Relaxed structures: TaNb4Se2S2

In TaNb4Se2S2, one S atom in 6 was replaced by P or Br. All runs used one cell of 27 atoms, in which the atoms and the lattice relaxed.

TaNb4Se2S2 (C2/m), relaxed in PBEsol (our DFT code):
{"group": "C2/m", "cell": {"a": 13.617, "b": 3.334, "c": 9.497, "beta": 133.08}, "sites": [["Nb", "4i", 0.1269, 0.5, 0.9235], ["Nb", "4i", 0.1961, 0.5, 0.3199], ["S", "4i", 0.2359, 0.5, 0.7976], ["Se", "4i", 0.0563, 0, 0.3505], ["Ta", "2a", 0, 0, 0]]}

TaNb4Se2S2 (C2/m), relaxed in SOGGA (VASP):
{"group": "C2/m", "cell": {"a": 13.563, "b": 3.316, "c": 9.464, "beta": 133.08}, "sites": [["Nb", "4i", 0.1273, 0.5, 0.9238], ["Nb", "4i", 0.1962, 0.5, 0.3207], ["S", "4i", 0.2355, 0.5, 0.7966], ["Se", "4i", 0.0557, 0, 0.3509], ["Ta", "2a", 0, 0, 0]]}

TaNb4Se2S2 (C2/m), relaxed in HSE06 (our DFT code):
{"group": "C2/m", "cell": {"a": 13.681, "b": 3.346, "c": 9.548, "beta": 133.22}, "sites": [["Nb", "4i", 0.1276, 0.5, 0.9243], ["Nb", "4i", 0.1967, 0.5, 0.3207], ["S", "4i", 0.2358, 0.5, 0.7986], ["Se", "4i", 0.0574, 0, 0.3492], ["Ta", "2a", 0, 0, 0]]}

P substituting for S in TaNb4Se2S2 (C2/m), 1 in 6, relaxed in r2SCAN (our DFT code):
27
Lattice="6.8669 -5.0864 0.0069 -6.8669 -5.0864 -0.0069 -0.3382 -5.0864 -6.9813" pbc="T T T"
Ta -0.337 -11.876 -6.978
Ta -0.337 -8.47 -6.978
Nb -2.575 -10.173 -6.468
Nb 4.292 -8.486 -6.462
Nb -2.575 -6.773 -6.469
S 1.962 -11.86 -5.573
P -4.908 -10.173 -5.601
S 1.962 -8.485 -5.573
Nb -6.617 -8.497 -4.752
Nb 0.242 -10.173 -4.743
Nb 0.25 -6.762 -4.745
Se -1.84 -11.869 -4.549
Se -1.84 -8.477 -4.549
Se -1.841 -5.086 -4.537
Se 1.514 -10.173 -2.434
Se 1.498 -6.779 -2.441
Se 1.498 -3.393 -2.441
Nb -0.58 -8.486 -2.227
Nb 6.287 -6.773 -2.22
Nb -0.59 -5.086 -2.224
S -2.302 -6.783 -1.402
S 4.549 -5.086 -1.409
S -2.302 -3.389 -1.402
Nb 2.248 -8.455 -0.513
Nb -4.619 -6.804 -0.52
Nb 2.227 -5.086 -0.519
Ta 0.001 -10.173 -0.009

P substituting for S in TaNb4Se2S2 (C2/m), 1 in 6, relaxed in PBEsol (our DFT code):
27
Lattice="6.8093 -5.0202 -0.0099 -6.8093 -5.0202 0.0099 -0.3183 -5.0202 -6.9326" pbc="T T T"
Ta -0.316 -11.721 -6.931
Ta -0.316 -8.36 -6.931
Nb -2.533 -10.04 -6.415
Nb 4.266 -8.373 -6.422
Nb -2.544 -6.688 -6.412
S 1.96 -11.71 -5.531
P -4.844 -10.04 -5.524
S 1.96 -8.37 -5.531
Nb 0.266 -10.04 -4.712
Nb -6.541 -8.374 -4.698
Nb 0.268 -6.686 -4.708
Se -1.826 -11.712 -4.512
Se -1.826 -8.369 -4.512
Se -1.82 -5.02 -4.504
Se 1.511 -10.04 -2.421
Se 1.498 -6.69 -2.428
Se 1.498 -3.35 -2.428
Nb -0.586 -8.374 -2.216
Nb 6.223 -6.687 -2.225
Nb -0.59 -5.02 -2.214
S -2.28 -6.696 -1.4
S 4.518 -5.02 -1.417
S -2.28 -3.344 -1.4
Nb 2.234 -8.353 -0.521
Nb -4.575 -6.708 -0.511
Nb 2.217 -5.02 -0.527
Ta 0.003 -10.04 -0.006

P substituting for S in TaNb4Se2S2 (C2/m), 1 in 6, relaxed in SOGGA (VASP):
27
Lattice="6.785 -4.9898 -0.0074 -6.785 -4.9898 0.0074 -0.3197 -4.9898 -6.9063" pbc="T T T"
Ta -0.318 -11.65 -6.905
Ta -0.318 -8.309 -6.905
Nb -2.53 -9.98 -6.392
Nb 4.243 -8.322 -6.396
Nb -2.542 -6.648 -6.388
S 1.949 -11.641 -5.503
P -4.828 -9.98 -5.495
S 1.949 -8.319 -5.503
Nb 0.259 -9.98 -4.689
Nb -6.525 -8.323 -4.677
Nb 0.26 -6.646 -4.684
Se -1.833 -11.641 -4.491
Se -1.833 -8.318 -4.491
Se -1.828 -4.99 -4.484
Se 1.517 -9.98 -2.417
Se 1.504 -6.65 -2.423
Se 1.504 -3.33 -2.423
Nb -0.581 -8.323 -2.213
Nb 6.204 -6.647 -2.22
Nb -0.584 -4.99 -2.211
S -2.271 -6.655 -1.402
S 4.504 -4.99 -1.416
S -2.271 -3.324 -1.402
Nb 2.23 -8.304 -0.518
Nb -4.555 -6.666 -0.511
Nb 2.214 -4.99 -0.524
Ta 0.003 -9.98 -0.006

P substituting for S in TaNb4Se2S2 (C2/m), 1 in 6, relaxed in HSE06 (our DFT code):
27
Lattice="6.8445 -5.04 -0.0051 -6.8445 -5.04 0.0051 -0.325 -5.04 -6.9475" pbc="T T T"
Ta -0.323 -11.768 -6.945
Ta -0.323 -8.392 -6.945
Nb -2.563 -10.08 -6.436
Nb 4.28 -8.408 -6.438
Nb -2.564 -6.712 -6.433
P -4.874 -10.08 -5.556
S 1.972 -11.753 -5.549
S 1.972 -8.407 -5.549
Nb 0.259 -10.08 -4.714
Nb -6.58 -8.414 -4.708
Nb 0.265 -6.706 -4.713
Se -1.816 -11.759 -4.529
Se -1.816 -8.401 -4.529
Se -1.813 -5.04 -4.519
Se 1.5 -10.08 -2.42
Se 1.486 -6.718 -2.426
Se 1.486 -3.362 -2.426
Nb -0.584 -8.411 -2.224
Nb 6.26 -6.709 -2.229
Nb -0.596 -5.04 -2.221
S -2.297 -6.722 -1.393
S 4.53 -5.04 -1.412
S -2.297 -3.358 -1.393
Nb 2.25 -8.376 -0.517
Nb -4.594 -6.744 -0.512
Nb 2.23 -5.04 -0.522
Ta 0.001 -10.08 -0.008

Br substituting for S in TaNb4Se2S2 (C2/m), 1 in 6, relaxed in r2SCAN (our DFT code):
27
Lattice="6.9119 -5.0633 -0.0796 -6.9119 -5.0633 0.0796 -0.2523 -5.0633 -7.0366" pbc="T T T"
Nb -2.457 -10.127 -6.592
Nb 4.373 -8.415 -6.62
Nb -2.539 -6.775 -6.54
S 2.046 -11.843 -5.682
S 2.046 -8.41 -5.682
Br -4.449 -10.127 -4.79
Nb 0.35 -10.127 -4.831
Nb 0.342 -6.718 -4.816
Nb -6.57 -8.471 -4.737
Se -1.716 -11.838 -4.64
Se -1.716 -8.415 -4.64
Se -1.773 -5.063 -4.624
Se 1.489 -10.127 -2.49
Se 1.466 -6.805 -2.399
Nb 6.284 -6.716 -2.35
Se 1.466 -3.321 -2.399
Nb -0.628 -8.474 -2.271
Nb -0.607 -5.063 -2.265
S -2.351 -6.757 -1.451
S 4.541 -5.063 -1.505
S -2.351 -3.369 -1.451
Nb 2.235 -8.49 -0.542
Nb -4.677 -6.7 -0.463
Nb 2.234 -5.063 -0.544
Ta -0.033 -10.127 -0.036
Ta -0.016 -6.766 -0.041
Ta -0.016 -3.36 -0.041

Br substituting for S in TaNb4Se2S2 (C2/m), 1 in 6, relaxed in PBEsol (our DFT code):
27
Lattice="6.8493 -4.9967 -0.0776 -6.8493 -4.9967 0.0776 -0.2514 -4.9967 -6.9826" pbc="T T T"
Nb 4.33 -8.316 -6.561
Nb -2.453 -9.993 -6.531
Nb -2.519 -6.674 -6.484
S 2.029 -11.682 -5.63
S 2.029 -8.304 -5.63
Nb 0.354 -9.993 -4.79
Nb 0.351 -6.64 -4.773
Br -4.412 -9.993 -4.742
Nb -6.498 -8.35 -4.695
Se -1.715 -11.679 -4.604
Se -1.715 -8.307 -4.604
Se -1.757 -4.997 -4.587
Se 1.481 -9.993 -2.466
Se 1.461 -6.712 -2.388
Se 1.461 -3.281 -2.388
Nb -0.635 -8.356 -2.259
Nb 6.215 -6.634 -2.336
Nb -0.616 -4.997 -2.252
S 4.499 -4.997 -1.505
S -2.331 -6.668 -1.44
S -2.331 -3.326 -1.44
Nb 2.216 -4.997 -0.551
Nb 2.222 -8.369 -0.548
Nb -4.628 -6.621 -0.471
Ta -0.027 -9.993 -0.038
Ta -0.015 -6.676 -0.038
Ta -0.015 -3.317 -0.038

Br substituting for S in TaNb4Se2S2 (C2/m), 1 in 6, relaxed in SOGGA (VASP):
27
Lattice="6.8254 -4.9687 -0.0735 -6.8254 -4.9687 0.0735 -0.2544 -4.9687 -6.951" pbc="T T T"
Nb -2.449 -9.937 -6.505
Nb 4.307 -8.27 -6.529
Nb -2.518 -6.636 -6.455
S 2.018 -11.613 -5.593
S 2.018 -8.261 -5.593
Nb 0.345 -9.937 -4.761
Br -4.413 -9.937 -4.748
Nb -6.485 -8.299 -4.669
Nb 0.34 -6.608 -4.742
Se -1.727 -11.612 -4.58
Se -1.727 -8.263 -4.58
Se -1.765 -4.969 -4.562
Se 1.485 -9.937 -2.453
Se 1.471 -6.675 -2.382
Se 1.471 -3.263 -2.382
Nb -0.629 -8.306 -2.256
Nb 6.197 -6.6 -2.329
Nb -0.607 -4.969 -2.248
S 4.487 -4.969 -1.503
S -2.321 -6.631 -1.441
S -2.321 -3.307 -1.441
Nb 2.219 -8.323 -0.537
Nb -4.606 -6.583 -0.464
Nb 2.214 -4.969 -0.547
Ta -0.031 -9.937 -0.038
Ta -0.013 -6.64 -0.037
Ta -0.013 -3.298 -0.037

Br substituting for S in TaNb4Se2S2 (C2/m), 1 in 6, relaxed in HSE06 (our DFT code):
27
Lattice="6.8675 -5.0174 -0.0926 -6.8675 -5.0174 0.0926 -0.2371 -5.0174 -7.0071" pbc="T T T"
Nb -2.443 -10.035 -6.555
Nb 4.346 -8.339 -6.601
Nb -2.522 -6.713 -6.509
S 2.043 -11.732 -5.662
S 2.043 -8.338 -5.662
Nb 0.364 -10.035 -4.797
Nb 0.362 -6.659 -4.782
Br -4.404 -10.035 -4.738
Nb -6.505 -8.393 -4.689
Se -1.699 -11.729 -4.625
Se -1.699 -8.34 -4.625
Se -1.738 -5.017 -4.609
Se 1.479 -10.035 -2.474
Se 1.461 -6.742 -2.393
Nb 6.242 -6.662 -2.371
Se 1.461 -3.293 -2.393
Nb -0.625 -8.391 -2.278
Nb -0.604 -5.017 -2.267
S 4.523 -5.017 -1.508
S -2.337 -6.695 -1.439
S -2.337 -3.339 -1.439
Nb 2.225 -8.408 -0.545
Nb -4.642 -6.644 -0.453
Nb 2.23 -5.017 -0.547
Ta -0.036 -10.035 -0.041
Ta -0.018 -6.701 -0.042
Ta -0.018 -3.333 -0.042
